Relaxed point defects in Cu2MoS4 (I-42m)

Each is one defect in a periodic cell, named by the atoms that it adds and removes. Nearby atoms may have rearranged, and its site needn't be the most stable one. Unless it was free, the lattice is the bulk crystal's, which may come from another functional.

One S vacancy (Cu16Mo8S31, charge -2), relaxed in r2SCAN+rVV10:
55
Lattice="-10.7349 0 0 0 -10.7349 0 -5.3674 -5.3674 10.0857" pbc="T T T"
Mo -5.421 -10.718 0.04
Cu -2.718 -10.693 0.04
Cu -10.726 -8.107 0.007
Mo -10.701 -5.403 0.04
Cu -10.692 -2.691 0.014
Cu -5.405 -2.67 0.015
Cu -5.377 -8.035 0.104
Cu -8.021 -5.384 0.075
Mo -5.341 -5.352 0.05
Cu -2.652 -5.404 0.056
S -1.236 -6.744 1.316
S -9.432 -4.079 1.323
S -4.045 -4.037 1.302
S -6.775 -1.27 1.278
S -1.159 -1.15 1.287
S -4.114 -9.468 1.362
S -6.609 -6.61 1.394
S -9.324 -12.117 3.73
S -3.957 -12.125 3.729
S -12.11 -9.331 3.747
S -9.347 -6.761 3.744
S -12.111 -3.981 3.75
S -6.767 -9.346 3.753
S -3.983 -6.751 3.77
S -6.749 -3.978 3.765
Cu -10.722 -13.402 5.014
Mo -8.045 -13.412 5.04
Cu -5.353 -13.399 5.022
Cu -8.058 -10.733 5.041
Cu -2.665 -10.735 5.007
Mo -13.413 -8.055 5.042
Mo -8.063 -8.054 5.043
Cu -5.372 -8.06 5.034
Cu -10.736 -8.043 5.041
Cu -13.415 -5.366 5.038
Cu -8.047 -5.367 5.04
Mo -13.402 -2.68 5.029
S -12.105 -12.114 6.31
S -6.745 -12.11 6.314
S -3.981 -9.377 6.295
S -9.354 -9.349 6.333
S -12.128 -6.756 6.331
S -6.764 -6.761 6.321
S -9.348 -3.972 6.317
S -3.975 -3.966 6.307
S -6.773 -14.791 8.707
S -14.81 -6.684 8.693
S -12.024 -9.473 8.828
S -6.628 -9.485 8.836
S -9.492 -6.622 8.829
S -12.105 -14.735 8.907
S -14.753 -12.117 8.91
S -9.439 -12.045 8.869
Mo -5.41 -5.366 9.847
Cu -13.481 -5.362 10.058

One S vacancy (Cu32Mo16S63), loosely relaxed in r2SCAN+rVV10:
111
Lattice="0 -10.7349 -10.0857 -10.7349 0 -10.0857 10.7349 0 -10.0857" pbc="T T T"
S -1.396 -9.337 -26.5
Mo -2.684 -8.052 -25.208
Cu -0.002 -8.051 -25.21
Mo 2.68 -8.058 -25.219
S -3.976 -9.342 -23.924
S 1.393 -9.343 -23.925
S -1.396 -6.762 -23.92
S -1.305 -9.465 -21.439
S -6.687 -9.395 -21.428
S 4.063 -9.448 -21.431
S -4.071 -6.653 -21.427
S 1.291 -6.677 -21.433
S -1.271 -4.079 -21.408
Cu -8.075 -10.731 -20.28
Cu -0.01 -8.075 -20.155
Cu 5.357 -8.046 -20.156
Cu 2.69 -5.38 -20.156
Mo -5.397 -10.706 -20.149
Mo 5.35 -10.731 -20.138
Cu 8.026 -10.709 -20.113
Cu -5.364 -8.036 -20.129
Mo -5.354 -5.357 -20.138
Cu -2.672 -5.371 -20.136
Mo 0.007 -5.387 -20.138
Cu 0.035 -2.71 -20.115
S 1.263 -9.474 -18.861
S -1.287 -6.677 -18.858
S 4.092 -6.645 -18.862
S -4.061 -4.061 -18.863
S -1.148 -1.149 -18.862
S -4.098 -9.452 -18.841
S 6.634 -9.431 -18.847
S -6.634 -6.637 -18.83
S 1.306 -4.103 -18.847
S -6.771 -9.346 -16.427
S -1.402 -9.343 -16.416
S 3.969 -9.341 -16.416
S -9.341 -6.778 -16.428
S -3.974 -6.763 -16.415
S 1.395 -6.766 -16.414
S 6.767 -6.767 -16.414
S -6.761 -3.977 -16.418
S -1.396 -3.971 -16.417
S 3.969 -3.969 -16.414
S -3.967 -1.401 -16.417
S 1.401 -1.398 -16.41
Cu -5.375 -8.056 -15.136
Mo -2.69 -8.053 -15.131
Cu -0.005 -8.052 -15.13
Mo 2.683 -8.051 -15.127
Cu 5.366 -8.053 -15.129
Cu -8.058 -5.375 -15.139
Cu -2.686 -5.367 -15.127
Cu 2.68 -5.367 -15.128
Cu 8.05 -5.37 -15.125
Mo -8.052 -2.691 -15.131
Cu -5.367 -2.686 -15.129
Mo -2.683 -2.685 -15.124
Cu -0.001 -2.684 -15.126
Mo 2.683 -2.685 -15.118
Cu 5.364 -2.684 -15.123
Mo 8.044 -2.691 -15.139
Cu -2.685 -0.001 -15.128
Cu 2.687 -0.003 -15.123
S -3.982 -9.342 -13.845
S 1.393 -9.34 -13.845
S -6.768 -6.766 -13.847
S -1.401 -6.766 -13.84
S 3.973 -6.76 -13.842
S -9.343 -3.982 -13.847
S -3.973 -3.972 -13.836
S 1.39 -3.977 -13.836
S 6.762 -3.973 -13.837
S -6.765 -1.399 -13.842
S -1.397 -1.394 -13.837
S 3.973 -1.396 -13.831
S -1.363 -9.42 -11.428
S -4.085 -6.662 -11.366
S -6.659 -4.088 -11.363
S -1.256 -4.123 -11.363
S -9.416 -1.359 -11.429
S -4.119 -1.261 -11.361
S 1.275 -1.309 -11.356
S 1.341 -6.699 -11.34
S 4.084 -4.077 -11.339
S 6.657 -1.279 -11.324
Cu 0.001 -8.082 -10.183
Mo -5.36 -5.362 -10.075
Cu -2.669 -5.396 -10.074
Mo 0.029 -5.402 -10.065
Cu -5.398 -2.669 -10.07
Cu -0.003 -2.712 -10.06
Cu -2.709 -0.004 -10.058
Mo -0.021 -0.025 -10.07
Cu 2.662 -0.011 -10.07
Cu 2.699 -5.37 -10.044
Cu 5.362 -2.675 -10.05
S -1.263 -6.752 -8.841
S -4.067 -4.067 -8.802
S 1.281 -4.103 -8.757
S -6.753 -1.257 -8.84
S -1.313 -1.315 -8.787
S 4.058 -1.288 -8.771
S -1.4 -3.982 -6.339
S -3.981 -1.402 -6.336
S 1.395 -1.403 -6.329
Cu -0.005 -2.694 -5.049
Cu -2.695 -0.004 -5.048
Cu 2.681 -0.003 -5.044
S -1.404 -1.403 -3.767
Mo -0.056 -0.054 -0.262

One S vacancy (Cu32Mo16S63, charge -1, atomic moments summing to 0.8 μB), relaxed in r2SCAN+rVV10:
111
Lattice="0 -10.7349 -10.0857 -10.7349 0 -10.0857 10.7349 0 -10.0857" pbc="T T T"
S -1.397 -9.334 -26.496
Cu -2.684 -10.734 -25.21
Mo -2.684 -8.051 -25.204
Mo 2.678 -8.056 -25.219
Cu -0.003 -8.048 -25.209
S -3.977 -9.341 -23.922
S 1.393 -9.341 -23.923
S -1.396 -6.758 -23.918
S -1.304 -9.457 -21.434
S -6.715 -9.388 -21.393
S 4.072 -9.449 -21.437
S -4.075 -6.651 -21.424
S 1.287 -6.663 -21.439
S -1.271 -4.07 -21.412
Cu -8.092 -10.733 -20.236
Mo -5.407 -10.711 -20.151
Cu -0.007 -8.064 -20.156
Cu 5.361 -8.044 -20.157
Cu 2.692 -5.376 -20.158
Mo 5.361 -10.728 -20.14
Cu 8.04 -10.699 -20.127
Cu -5.364 -8.033 -20.121
Mo -5.352 -5.353 -20.136
Cu -2.67 -5.365 -20.14
Mo 0.009 -5.372 -20.14
Cu 0.042 -2.694 -20.129
S 1.271 -9.463 -18.864
S 6.648 -9.43 -18.858
S -1.281 -6.665 -18.857
S 4.09 -6.645 -18.863
S -4.059 -4.058 -18.862
S 1.309 -4.086 -18.86
S -1.137 -1.138 -18.86
S -4.103 -9.457 -18.84
S -6.628 -6.629 -18.827
S -6.773 -9.343 -16.425
S -1.4 -9.34 -16.414
S 3.972 -9.34 -16.418
S -9.343 -6.773 -16.424
S -3.972 -6.758 -16.416
S 1.395 -6.762 -16.416
S 6.767 -6.766 -16.412
S -6.758 -3.972 -16.418
S -1.395 -3.967 -16.415
S 3.969 -3.968 -16.412
S -3.966 -1.396 -16.415
S 1.4 -1.397 -16.408
Cu -5.373 -8.053 -15.139
Mo 2.684 -8.05 -15.131
Cu 5.367 -8.054 -15.13
Mo -2.688 -8.05 -15.13
Cu -0.003 -8.048 -15.129
Cu -8.053 -5.373 -15.14
Cu -2.683 -5.364 -15.128
Cu 2.681 -5.367 -15.129
Cu 8.052 -5.369 -15.126
Mo -8.05 -2.688 -15.13
Cu -5.365 -2.682 -15.129
Mo -2.682 -2.681 -15.125
Cu 0 -2.683 -15.124
Mo 2.684 -2.683 -15.117
Cu 5.365 -2.683 -15.125
Mo 8.048 -2.687 -15.131
Cu 2.686 -0.002 -15.123
S -3.981 -9.339 -13.848
S 1.396 -9.338 -13.848
S -6.766 -6.766 -13.847
S -1.4 -6.762 -13.841
S 3.974 -6.761 -13.845
S -9.339 -3.982 -13.849
S -3.971 -3.97 -13.838
S 1.393 -3.977 -13.835
S 6.761 -3.974 -13.839
S -6.763 -1.399 -13.841
S -1.396 -1.394 -13.835
S 3.975 -1.395 -13.832
S -1.358 -9.428 -11.462
S -9.427 -1.352 -11.465
S -4.082 -6.656 -11.362
S -6.656 -4.083 -11.361
S -1.263 -4.12 -11.359
S -4.12 -1.265 -11.358
S 1.277 -1.303 -11.352
S 1.346 -6.721 -11.307
S 4.085 -4.08 -11.339
S 6.662 -1.275 -11.326
Cu 0.002 -8.094 -10.146
Mo -5.36 -5.36 -10.075
Cu -2.666 -5.4 -10.061
Mo 0.023 -5.408 -10.067
Cu -5.403 -2.666 -10.059
Cu -0.002 -2.707 -10.06
Cu 5.366 -2.672 -10.055
Cu -2.708 -0.004 -10.058
Mo -0.016 -0.016 -10.069
Cu 2.67 -0.007 -10.07
Cu 2.703 -5.368 -10.037
S -1.256 -6.755 -8.82
S -4.071 -4.07 -8.797
S 1.278 -4.104 -8.758
S -6.757 -1.254 -8.818
S -1.307 -1.308 -8.79
S 4.067 -1.283 -8.771
S -1.399 -3.978 -6.336
S -3.978 -1.399 -6.334
S 1.396 -1.4 -6.327
Cu -0.002 -2.691 -5.046
Cu -2.692 -0.001 -5.046
Cu 2.685 -0.002 -5.044
S -1.4 -1.4 -3.76
Mo -0.024 -0.022 -0.242

One S vacancy (Cu16Mo8S31, charge +1, atomic moments summing to 0.8 μB), loosely relaxed in HSE06:
55
Lattice="-10.7349 0 0 0 -10.7349 0 -5.3674 -5.3674 10.0857" pbc="T T T"
Mo -5.32 -10.744 0.035
Cu -5.357 -8.065 0.006
Cu -8.059 -5.374 0.012
Mo -5.378 -5.38 0
Mo -10.742 -5.334 0.035
Cu -2.644 -10.721 0.116
Cu -10.697 -2.658 0.102
S -6.637 -6.651 1.288
S -1.305 -6.655 1.252
S -4.124 -4.123 1.306
S -6.656 -1.286 1.257
S -4.11 -9.458 1.352
S -9.454 -4.129 1.354
S -1.102 -1.121 1.385
S -3.95 -12.162 3.741
S -9.326 -6.804 3.737
S -3.943 -6.787 3.745
S -9.303 -12.142 3.757
S -12.151 -9.306 3.755
S -6.804 -9.326 3.753
S -12.16 -3.946 3.754
S -6.792 -3.941 3.755
Cu -10.734 -13.409 5.034
Cu -5.368 -13.417 5.047
Cu -2.688 -10.737 5.03
Mo -8.058 -8.056 5.037
Cu -5.372 -8.052 5.023
Mo -2.689 -8.052 5.043
Cu -8.066 -5.373 5.023
Cu -2.686 -5.371 5.049
Mo -8.049 -2.687 5.048
Mo -2.686 -2.684 5.04
Cu -8.05 -10.738 5.073
Cu -10.738 -8.051 5.058
S -12.159 -12.154 6.327
S -3.958 -9.321 6.32
S -6.789 -6.782 6.316
S -9.323 -3.954 6.322
S -3.946 -3.947 6.337
S -6.787 -12.167 6.355
S -9.311 -9.305 6.351
S -12.168 -6.794 6.352
S -6.679 -14.941 8.717
S -14.916 -6.672 8.724
S -11.931 -14.883 8.756
S -14.883 -11.959 8.777
S -9.482 -11.997 8.789
S -12.006 -9.484 8.788
S -6.619 -9.398 8.854
S -9.391 -6.638 8.876
Cu -5.684 -13.276 9.752
Cu -13.262 -5.653 9.752
Mo -5.352 -5.361 9.993
Cu -8.062 -10.706 10.069
Cu -10.726 -8.065 10.08

One S vacancy (Cu16Mo8S31), loosely relaxed in HSE06:
55
Lattice="-10.7349 0 0 0 -10.7349 0 -5.3674 -5.3674 10.0857" pbc="T T T"
Mo -5.406 -10.699 0.034
Mo -10.699 -5.412 0.033
Cu -2.656 -5.388 0.013
Mo -5.346 -5.347 0.02
Cu -5.405 -2.658 0.015
Cu -2.722 -10.705 0.07
Cu -5.362 -8.026 0.052
Cu -8.023 -5.368 0.051
Cu -10.695 -2.729 0.06
S -1.239 -6.728 1.264
S -4.072 -4.068 1.28
S -6.732 -1.23 1.265
S -1.122 -1.13 1.315
S -4.136 -9.466 1.355
S -6.589 -6.593 1.352
S -9.464 -4.144 1.353
S -9.303 -12.151 3.746
S -3.949 -12.158 3.735
S -12.155 -9.307 3.742
S -6.795 -9.324 3.744
S -9.32 -6.8 3.73
S -3.943 -6.782 3.746
S -12.154 -3.945 3.743
S -6.786 -3.945 3.756
Cu -10.732 -13.411 5.03
Cu -5.363 -13.414 5.043
Cu -2.686 -10.734 5.022
Cu -10.735 -8.052 5.041
Mo -8.057 -8.059 5.03
Cu -5.37 -8.053 5.028
Mo -2.682 -8.05 5.039
Cu -13.413 -5.366 5.043
Cu -8.063 -5.373 5.029
Mo -8.049 -2.684 5.045
Mo -2.68 -2.68 5.032
Cu -8.05 -10.738 5.053
S -6.785 -12.157 6.342
S -12.151 -12.145 6.32
S -9.315 -9.314 6.339
S -3.949 -9.319 6.323
S -12.155 -6.792 6.339
S -6.798 -6.795 6.319
S -9.323 -3.95 6.326
S -3.938 -3.94 6.331
S -6.717 -14.812 8.732
S -14.797 -6.71 8.736
S -12.024 -14.776 8.825
S -14.779 -12.039 8.838
S -9.47 -11.996 8.816
S -12.001 -9.475 8.809
S -6.58 -9.503 8.824
S -9.501 -6.588 8.838
Mo -5.44 -5.444 9.814
Cu -5.373 -13.447 9.99
Cu -13.437 -5.358 9.981

One S vacancy (Cu16Mo8S31, charge -1, atomic moments summing to 0.8 μB), loosely relaxed in HSE06:
55
Lattice="-10.7349 0 0 0 -10.7349 0 -5.3674 -5.3674 10.0857" pbc="T T T"
Mo -5.408 -10.708 0.032
Cu -2.707 -10.699 0.044
Mo -10.705 -5.41 0.028
Cu -2.655 -5.394 0.025
Mo -5.346 -5.35 0.027
Cu -10.689 -2.708 0.043
Cu -5.406 -2.66 0.018
Cu -5.362 -8.03 0.057
Cu -8.025 -5.372 0.054
S -4.126 -9.474 1.346
S -1.23 -6.729 1.281
S -9.465 -4.132 1.341
S -4.072 -4.068 1.285
S -6.73 -1.232 1.283
S -1.119 -1.117 1.325
S -6.59 -6.596 1.356
S -9.299 -12.155 3.733
S -3.946 -12.163 3.729
S -12.151 -9.303 3.739
S -6.795 -9.321 3.741
S -9.315 -6.795 3.734
S -12.157 -3.949 3.741
S -3.945 -6.785 3.752
S -6.787 -3.95 3.76
Mo -8.05 -13.418 5.045
Cu -5.363 -13.412 5.042
Cu -8.054 -10.737 5.044
Cu -2.683 -10.736 5.012
Mo -13.414 -8.054 5.04
Mo -8.054 -8.056 5.039
Cu -5.369 -8.057 5.03
Cu -10.734 -8.05 5.038
Cu -13.414 -5.37 5.046
Cu -8.057 -5.373 5.044
Cu -10.733 -2.674 5.019
Mo -2.68 -2.683 5.029
S -6.79 -12.153 6.337
S -12.151 -12.149 6.317
S -9.318 -9.317 6.339
S -3.946 -9.329 6.316
S -12.155 -6.797 6.341
S -6.794 -6.8 6.333
S -9.326 -3.944 6.326
S -3.935 -3.936 6.33
S -6.74 -14.811 8.677
S -14.804 -6.706 8.68
S -9.469 -11.998 8.825
S -12 -9.48 8.814
S -6.592 -9.496 8.829
S -9.501 -6.594 8.833
S -12.047 -14.774 8.853
S -14.779 -12.053 8.854
Mo -5.403 -5.402 9.838
Cu -5.39 -13.447 9.995
Cu -13.447 -5.375 10.012

One S vacancy (Cu16Mo8S31, charge +2), relaxed in HSE06:
55
Lattice="-10.7349 0 0 0 -10.7349 0 -5.3674 -5.3674 10.0857" pbc="T T T"
Mo -5.314 -10.731 0.007
Cu -5.333 -8.051 0.028
Cu -8.06 -5.373 0.028
Mo -5.374 -5.368 -0.001
Cu -2.633 -10.765 0.136
Mo -10.738 -5.336 0.06
Cu -10.716 -2.661 0.122
S -6.722 -1.252 1.19
S -6.626 -6.639 1.298
S -1.313 -6.644 1.281
S -4.126 -4.087 1.289
S -4.108 -9.477 1.36
S -9.453 -4.123 1.376
S -1.094 -1.145 1.429
S -6.809 -9.332 3.75
S -9.324 -6.807 3.731
S -3.938 -6.794 3.741
S -6.787 -3.925 3.744
S -3.947 -12.163 3.76
S -9.29 -12.114 3.758
S -12.147 -9.341 3.775
S -12.163 -3.938 3.756
Cu -10.734 -13.393 5.018
Mo -8.046 -13.415 5.047
Cu -10.738 -8.059 5.046
Mo -8.056 -8.052 5.04
Cu -5.37 -8.061 5.018
Mo -2.685 -8.054 5.045
Cu -8.064 -5.368 5.005
Cu -2.692 -5.374 5.042
Mo -13.419 -13.421 5.062
Cu -5.368 -13.419 5.064
Cu -8.042 -10.73 5.099
Cu -2.694 -10.743 5.063
S -3.952 -9.31 6.343
S -12.165 -6.788 6.345
S -6.785 -6.772 6.311
S -9.317 -3.95 6.317
S -12.16 -12.162 6.358
S -6.792 -12.171 6.376
S -9.308 -9.296 6.364
S -3.948 -3.959 6.352
S -11.86 -14.836 8.701
S -14.969 -6.647 8.744
S -6.655 -14.966 8.772
S -14.872 -11.983 8.812
S -9.471 -11.988 8.795
S -12.013 -9.494 8.777
S -6.602 -9.405 8.854
S -9.386 -6.644 8.861
Cu -13.254 -5.587 9.648
Cu -5.656 -13.29 9.82
Mo -16.06 -16.076 10.077
Cu -8.055 -10.693 10.07
Cu -10.757 -8.048 10.058

One S vacancy (Cu16Mo8S31, charge -2), loosely relaxed in HSE06:
55
Lattice="-10.7349 0 0 0 -10.7349 0 -5.3674 -5.3674 10.0857" pbc="T T T"
Mo -5.426 -10.716 0.045
Cu -2.72 -10.69 0.042
Cu -10.722 -8.103 0.009
Mo -10.699 -5.404 0.039
Mo -5.342 -5.35 0.047
Cu -10.69 -2.695 0.023
Cu -5.411 -2.664 0.017
Cu -5.374 -8.036 0.095
Cu -8.021 -5.381 0.07
Cu -2.652 -5.404 0.056
S -1.21 -6.716 1.325
S -9.458 -4.115 1.337
S -4.072 -4.061 1.299
S -6.747 -1.241 1.299
S -1.129 -1.117 1.303
S -4.145 -9.494 1.372
S -6.583 -6.588 1.387
S -3.931 -12.156 3.724
S -9.298 -12.147 3.722
S -12.14 -9.302 3.746
S -6.793 -9.324 3.748
S -9.319 -6.778 3.741
S -12.14 -3.954 3.744
S -3.953 -6.776 3.76
S -6.777 -3.954 3.756
Cu -5.354 -13.402 5.024
Cu -8.062 -10.734 5.038
Cu -2.668 -10.736 5.007
Mo -13.414 -8.052 5.043
Mo -8.06 -8.052 5.042
Cu -5.369 -8.059 5.028
Cu -10.738 -8.036 5.041
Cu -13.414 -5.367 5.039
Cu -8.042 -5.366 5.047
Mo -13.403 -2.682 5.028
Cu -10.722 -2.669 5.014
Mo -8.045 -2.681 5.035
S -12.135 -12.145 6.314
S -6.78 -12.141 6.318
S -9.327 -9.32 6.334
S -3.953 -9.347 6.3
S -12.157 -6.785 6.341
S -6.783 -6.79 6.33
S -9.317 -3.942 6.326
S -3.945 -3.941 6.313
S -6.744 -14.808 8.699
S -14.827 -6.669 8.68
S -11.997 -9.496 8.822
S -6.602 -9.51 8.833
S -9.526 -6.591 8.824
S -12.078 -14.762 8.895
S -14.774 -12.088 8.898
S -9.468 -12.015 8.861
Mo -5.42 -5.388 9.834
Cu -13.48 -5.36 10.069

One Cu vacancy (Cu15Mo8S32, charge +1), loosely relaxed in r2SCAN+rVV10:
55
Lattice="-10.7349 0 0 0 -10.7349 0 -5.3674 -5.3674 10.0857" pbc="T T T"
Cu -8.06 -10.738 0.014
Cu -2.683 -5.36 0.019
Mo -0.008 -5.419 0.007
S -9.444 -9.427 1.229
S -4.073 -9.452 1.269
S -6.671 -6.651 1.275
S -1.324 -6.622 1.289
S -9.455 -4.083 1.273
S -4.101 -4.075 1.29
S -6.659 -1.286 1.291
S -1.29 -1.276 1.273
S -9.332 -6.763 3.747
S -9.331 -12.13 3.756
S -3.965 -12.132 3.759
S -12.118 -9.341 3.764
S -6.756 -9.339 3.762
S -3.967 -6.766 3.751
S -12.123 -3.973 3.771
S -6.756 -3.972 3.773
Cu -10.727 -13.412 5.045
Cu -13.409 -10.735 5.043
Cu -8.042 -10.733 5.041
Mo -13.413 -8.052 5.042
Cu -10.727 -8.045 5.037
Mo -8.046 -8.047 5.042
Cu -5.361 -8.049 5.043
Cu -13.416 -5.368 5.042
Cu -8.048 -5.366 5.044
Mo -13.412 -13.418 5.052
Mo -8.045 -13.413 5.051
Cu -5.36 -13.416 5.051
S -12.122 -12.121 6.332
S -6.751 -12.117 6.331
S -9.335 -9.337 6.327
S -3.964 -9.339 6.33
S -12.123 -6.754 6.324
S -6.756 -6.752 6.326
S -9.335 -3.968 6.336
S -3.967 -3.971 6.337
S -12.034 -14.814 8.801
S -6.675 -14.813 8.811
S -9.438 -12.02 8.815
S -6.644 -9.461 8.792
S -12.019 -9.446 8.78
S -9.466 -6.66 8.794
S -14.824 -6.648 8.809
S -14.816 -12.05 8.864
Mo -5.378 -16.04 10.075
Cu -10.735 -13.419 10.082
Cu -13.425 -10.739 10.07
Mo -10.744 -10.731 10.081
Cu -10.743 -8.052 10.082
Cu -5.368 -8.051 10.079
Mo -10.743 -5.369 10.082
Cu -8.048 -5.38 10.068

One Cu vacancy (Cu15Mo8S32, atomic moments summing to 0.8 μB), relaxed in r2SCAN+rVV10:
55
Lattice="-10.7349 0 0 0 -10.7349 0 -5.3674 -5.3674 10.0857" pbc="T T T"
Mo -10.737 -10.677 0.013
Cu -5.37 -8.056 0
Cu -2.674 -5.367 0.014
Cu -5.366 -2.687 0.001
Cu -0.002 -2.69 -0.001
Cu -8.055 -0.018 0.031
Mo -5.372 -0.004 0.008
S -9.435 -9.456 1.276
S -4.08 -9.454 1.288
S -6.66 -6.648 1.281
S -1.301 -6.633 1.273
S -9.452 -4.089 1.279
S -4.087 -4.081 1.291
S -6.646 -1.296 1.306
S -1.289 -1.284 1.285
S -9.328 -6.764 3.747
S -9.326 -12.135 3.754
S -3.961 -12.135 3.758
S -12.122 -9.337 3.758
S -6.756 -9.337 3.759
S -3.965 -6.765 3.75
S -12.123 -3.974 3.767
S -6.756 -3.972 3.77
Cu -10.726 -13.415 5.047
Cu -13.409 -10.735 5.044
Cu -8.042 -10.736 5.044
Mo -13.411 -8.052 5.043
Cu -10.726 -8.045 5.039
Mo -8.044 -8.049 5.043
Cu -5.36 -8.047 5.046
Cu -13.417 -5.369 5.046
Cu -8.049 -5.368 5.048
Mo -13.41 -13.42 5.053
Mo -8.043 -13.417 5.053
Cu -5.358 -13.417 5.053
S -12.12 -12.124 6.335
S -6.751 -12.123 6.335
S -9.334 -9.338 6.329
S -3.963 -9.339 6.332
S -12.123 -6.758 6.329
S -6.758 -6.758 6.333
S -9.332 -3.97 6.341
S -3.964 -3.97 6.341
S -12.033 -14.824 8.809
S -6.659 -14.8 8.847
S -14.802 -12.031 8.836
S -9.441 -12.023 8.808
S -6.636 -9.463 8.785
S -12.005 -9.446 8.779
S -9.461 -6.653 8.798
S -14.83 -6.642 8.812
Mo -16.097 -10.786 10.081
Cu -13.415 -10.732 10.068
Mo -10.733 -10.734 10.082
Cu -8.046 -5.377 10.082

One Cu vacancy (Cu15Mo8S32, charge +1), loosely relaxed in HSE06:
55
Lattice="-10.7349 0 0 0 -10.7349 0 -5.3674 -5.3674 10.0857" pbc="T T T"
Cu -2.684 -5.359 0.026
Mo -0.012 -5.403 0.003
Cu -8.06 -0.011 0.015
S -9.475 -9.429 1.203
S -4.102 -9.483 1.272
S -6.648 -6.621 1.276
S -1.29 -6.625 1.266
S -9.484 -4.109 1.277
S -4.136 -4.107 1.302
S -6.627 -1.256 1.304
S -1.27 -1.25 1.28
S -9.303 -6.788 3.742
S -3.938 -6.793 3.744
S -9.302 -12.156 3.751
S -3.938 -12.161 3.754
S -12.142 -9.311 3.76
S -6.779 -9.309 3.762
S -12.142 -3.946 3.768
S -6.777 -3.942 3.771
Cu -13.405 -10.735 5.041
Cu -8.039 -10.733 5.043
Mo -13.411 -8.051 5.044
Cu -10.724 -8.039 5.041
Mo -8.043 -8.044 5.044
Cu -5.357 -8.043 5.05
Cu -13.411 -5.368 5.042
Cu -8.044 -5.365 5.046
Mo -13.411 -13.42 5.051
Cu -10.723 -13.408 5.053
Mo -8.043 -13.414 5.05
Cu -5.356 -13.412 5.06
S -12.151 -12.147 6.342
S -6.78 -12.144 6.342
S -9.305 -9.308 6.333
S -3.932 -9.315 6.337
S -12.149 -6.779 6.334
S -6.781 -6.775 6.337
S -9.302 -3.94 6.346
S -3.934 -3.945 6.347
S -12.011 -14.847 8.792
S -6.645 -14.806 8.833
S -9.466 -11.986 8.806
S -11.994 -9.479 8.765
S -6.627 -9.495 8.771
S -14.854 -6.62 8.791
S -9.499 -6.633 8.779
S -14.86 -12.065 8.893
Mo -5.382 -16.052 10.072
Cu -10.735 -13.42 10.078
Cu -13.431 -10.74 10.066
Mo -10.748 -10.729 10.078
Cu -10.746 -8.054 10.078
Cu -5.375 -8.053 10.068
Mo -10.744 -5.371 10.08
Cu -8.05 -5.385 10.067

One Cu vacancy (Cu15Mo8S32, atomic moments summing to 0.7 μB), loosely relaxed in HSE06:
55
Lattice="-10.7349 0 0 0 -10.7349 0 -5.3674 -5.3674 10.0857" pbc="T T T"
Mo -0.005 -10.69 0.011
Cu -5.367 -8.055 -0.001
Cu -2.67 -5.366 0.019
Cu -5.364 -2.689 -0.001
Cu -8.059 -0.024 0.025
Mo -5.366 -0.006 0.006
S -9.472 -9.449 1.245
S -1.258 -6.638 1.248
S -4.102 -9.481 1.293
S -6.632 -6.619 1.285
S -9.48 -4.11 1.291
S -4.115 -4.109 1.304
S -6.616 -1.267 1.31
S -1.256 -1.26 1.304
S -9.301 -12.16 3.749
S -9.301 -6.787 3.745
S -3.939 -6.789 3.747
S -3.937 -12.16 3.751
S -12.149 -9.31 3.755
S -6.78 -9.309 3.758
S -12.147 -3.947 3.765
S -6.778 -3.946 3.767
Mo -13.411 -13.42 5.049
Cu -10.724 -13.413 5.049
Cu -13.41 -10.736 5.043
Cu -8.042 -10.736 5.043
Mo -13.411 -8.051 5.043
Cu -10.726 -8.044 5.039
Mo -8.042 -8.048 5.045
Cu -5.358 -8.045 5.049
Cu -13.415 -5.369 5.048
Mo -8.042 -13.418 5.05
Cu -5.358 -13.415 5.056
Cu -8.046 -5.368 5.051
S -12.149 -12.154 6.34
S -6.782 -12.152 6.343
S -9.308 -9.313 6.332
S -3.935 -9.314 6.337
S -12.149 -6.787 6.336
S -6.783 -6.787 6.342
S -9.305 -3.943 6.345
S -3.937 -3.944 6.346
S -12.006 -14.852 8.805
S -9.464 -11.991 8.803
S -11.983 -9.476 8.774
S -6.619 -9.491 8.762
S -14.859 -6.619 8.794
S -9.484 -6.628 8.789
S -6.626 -14.794 8.868
S -14.847 -12.037 8.865
Mo -5.367 -10.763 10.078
Cu -13.421 -10.734 10.068
Mo -10.733 -10.732 10.083
Cu -5.376 -8.06 10.079
Cu -8.041 -5.384 10.084

One Cu vacancy (Cu15Mo8S32, charge -1), relaxed in HSE06:
55
Lattice="-10.7349 0 0 0 -10.7349 0 -5.3674 -5.3674 10.0857" pbc="T T T"
Cu -8.058 -10.734 0.011
Mo -5.369 -10.735 0.002
Mo -0.002 -10.689 0.001
Cu -5.369 -8.049 0.001
Mo -10.733 -5.404 -0.001
Mo -5.366 -5.362 0
Cu -2.675 -5.352 0.01
Cu -5.372 -2.682 -0.001
S -9.476 -9.444 1.244
S -1.259 -6.645 1.246
S -4.102 -9.471 1.29
S -6.635 -6.625 1.286
S -9.476 -4.107 1.301
S -4.109 -4.096 1.298
S -6.63 -1.265 1.297
S -1.258 -1.251 1.303
S -9.308 -12.158 3.743
S -3.947 -12.16 3.749
S -12.159 -9.314 3.745
S -9.307 -6.79 3.736
S -3.945 -6.79 3.743
S -6.786 -9.313 3.751
S -12.157 -3.947 3.754
S -6.785 -3.945 3.758
Cu -10.733 -13.415 5.041
Mo -8.05 -13.418 5.047
Cu -8.05 -10.736 5.042
Cu -2.683 -10.738 5.042
Mo -8.049 -8.05 5.04
Mo -2.682 -8.055 5.04
Cu -10.732 -8.049 5.031
Cu -5.365 -8.049 5.044
Cu -8.055 -5.369 5.043
Cu -2.688 -5.37 5.044
Mo -13.417 -2.687 5.048
Cu -5.365 -13.417 5.053
S -12.153 -12.156 6.34
S -6.79 -12.155 6.345
S -9.317 -9.314 6.331
S -3.943 -9.316 6.337
S -12.151 -6.79 6.332
S -6.79 -6.788 6.338
S -9.315 -3.947 6.339
S -3.943 -3.948 6.345
S -12 -14.838 8.795
S -6.631 -14.813 8.839
S -14.84 -12.016 8.847
S -9.466 -11.993 8.804
S -11.991 -9.466 8.782
S -6.623 -9.478 8.777
S -14.848 -6.614 8.786
S -9.478 -6.63 8.793
Cu -13.422 -10.719 10.073
Cu -5.371 -8.048 10.084
Cu -8.046 -5.369 10.076
